Relaxed surfaces of Pt2S2Si (Pbcn)

Miller indices refer to the conventional cell with roughly a = 8.7 Å, b = 6.2 Å, c = 6.3 Å. A slab's termination, or an adsorbate's site, needn't be the most stable one. Unless it was free, the lattice is the bulk crystal's, which may come from another functional.

A (120) slab (32 Pt, 32 S and 16 Si atoms), relaxed in r2SCAN:
80
Lattice="6.2797 0 0 0 18.0031 0 0 0 28.2813" pbc="T T F"
S 1.217 2.622 7.255
Pt 4.294 6.447 7.284
Pt 6.225 4.603 7.404
S 2.278 7.477 7.69
S 3.234 3.056 7.96
Pt 3.532 0.846 8.489
Si 1.46 5.81 8.642
S 2.245 16.967 8.561
Si 4.837 5.407 9.106
Pt 6.14 1.974 9.207
S 5.208 15.7 9.769
Pt 2.942 4.353 9.905
Si 1.44 0.34 9.991
Pt 5.712 13.514 10.229
S 0.875 11.764 10.271
Si 4.674 0.703 10.508
S 5.643 8.071 10.578
Pt 0.182 5.864 10.664
S 0.764 3.465 10.755
Pt 3.34 14.796 10.946
Pt 6.17 17.151 11.352
S 3.824 10.388 11.545
S 2.529 5.892 11.707
Si 1.652 13.225 11.669
Pt 3.391 8.05 11.761
S 3.831 2.86 11.944
Pt 2.84 0.654 11.961
Si 4.607 13.269 12.206
S 2.193 16.341 12.166
Pt 6.092 9.626 12.367
S 5.643 5.329 13.025
S 0.581 0.738 13.059
Pt 6.144 2.946 13.111
Pt 3.02 11.93 13.134
Si 1.588 8.368 13.208
S 5.531 15.762 13.533
Pt 0.139 13.545 13.611
Pt 3.348 4.525 13.73
Si 4.764 8.183 13.677
S 0.62 11.204 13.893
S 3.76 0.214 14.388
Si 1.624 3.235 14.604
Pt 0.209 6.893 14.551
S 2.392 13.66 14.748
Pt 3.279 15.877 14.67
Si 4.728 3.051 15.073
Pt 6.159 17.492 15.148
Pt 3.004 8.473 15.17
S 3.721 10.68 15.222
S 2.503 6.09 15.256
Pt 2.952 1.792 15.915
S 5.333 13.081 16.115
Si 1.467 16.153 16.075
S 0.691 8.559 16.337
Pt 5.979 10.765 16.32
Pt 0.251 3.369 16.52
S 5.668 5.526 16.574
Si 4.791 16.197 16.613
S 0.685 1.031 16.736
Pt 3.03 12.27 16.93
Pt 0.2 14.626 17.335
S 3.904 7.953 17.526
Pt 3.322 5.554 17.617
S 2.503 3.347 17.704
Si 1.534 10.715 17.774
S 4.015 17.658 18.011
Pt 2.573 15.907 18.052
Si 4.58 11.079 18.291
Pt 6.082 7.066 18.377
S 2.068 13.722 18.513
Pt 3 9.445 19.074
Si 1.698 6.011 19.175
Si 4.6 5.608 19.639
S 5.385 12.454 19.72
Pt 0.392 10.573 19.792
S 0.094 8.363 20.321
S 5.418 3.942 20.592
Pt 3.085 6.816 20.878
Pt 1.154 4.972 20.997
S 4.357 8.797 21.026
